Relaxed surfaces of CdSiCu2Se4 (I-42m)

Miller indices refer to the conventional cell with roughly a = 5.7 Å, c = 10.9 Å. A slab's termination, or an adsorbate's site, needn't be the most stable one. Unless it was free, the lattice is the bulk crystal's, which may come from another functional.

A (001) slab (3 Cd, 6 Cu, 12 Se and 3 Si atoms), relaxed in r2SCAN:
24
Lattice="5.7331 0 0 0 5.7331 0 0 0 30.7242" pbc="T T F"
Se 3.974 1.479 8.434
Cu 0 2.867 8.352
Se 1.759 4.254 8.434
Cd 0 0 9.853
Si 2.867 2.867 9.916
Se 1.575 1.592 11.347
Se 4.158 4.141 11.347
Cu 2.867 0 12.625
Cu 0 2.867 12.648
Se 4.452 1.276 13.932
Se 1.281 4.457 13.932
Si 0 0 15.362
Cd 2.867 2.867 15.362
Se 1.281 1.276 16.793
Se 4.452 4.457 16.793
Cu 2.867 0 18.1
Cu 0 2.867 18.077
Se 4.158 1.592 19.378
Se 1.575 4.141 19.378
Si 2.867 2.867 20.808
Cd 0 0 20.872
Se 1.759 1.479 22.29
Se 3.974 4.254 22.29
Cu 0 2.867 22.372

A (001) slab (3 Cd, 6 Cu, 12 Se and 3 Si atoms), relaxed in r2SCAN with the first 8 atoms held:
24
Lattice="5.7331 0 0 0 5.7331 0 0 0 29.4309" pbc="T T F"
Cu 2.867 0 12.638
Cu 0 2.867 12.638
Se 4.144 1.589 13.931
Se 1.589 4.144 13.931
Cd 0 0 15.362
Si 2.867 2.867 15.362
Se 1.589 1.589 16.793
Se 4.144 4.144 16.793
Cu 2.867 0 7.448
Cu 0 2.867 7.448
Se 4.393 1.34 8.299
Se 1.34 4.393 8.299
Si 0 0 9.88
Cd 2.867 2.867 9.9
Se 1.292 1.292 11.307
Se 4.442 4.442 11.307
Cu 2.867 0 18.159
Cu 0 2.867 18.159
Se 4.441 1.292 19.382
Se 1.292 4.441 19.382
Si 0 0 20.861
Cd 2.867 2.867 20.99
Se 1.24 1.24 22.251
Se 4.493 4.493 22.251
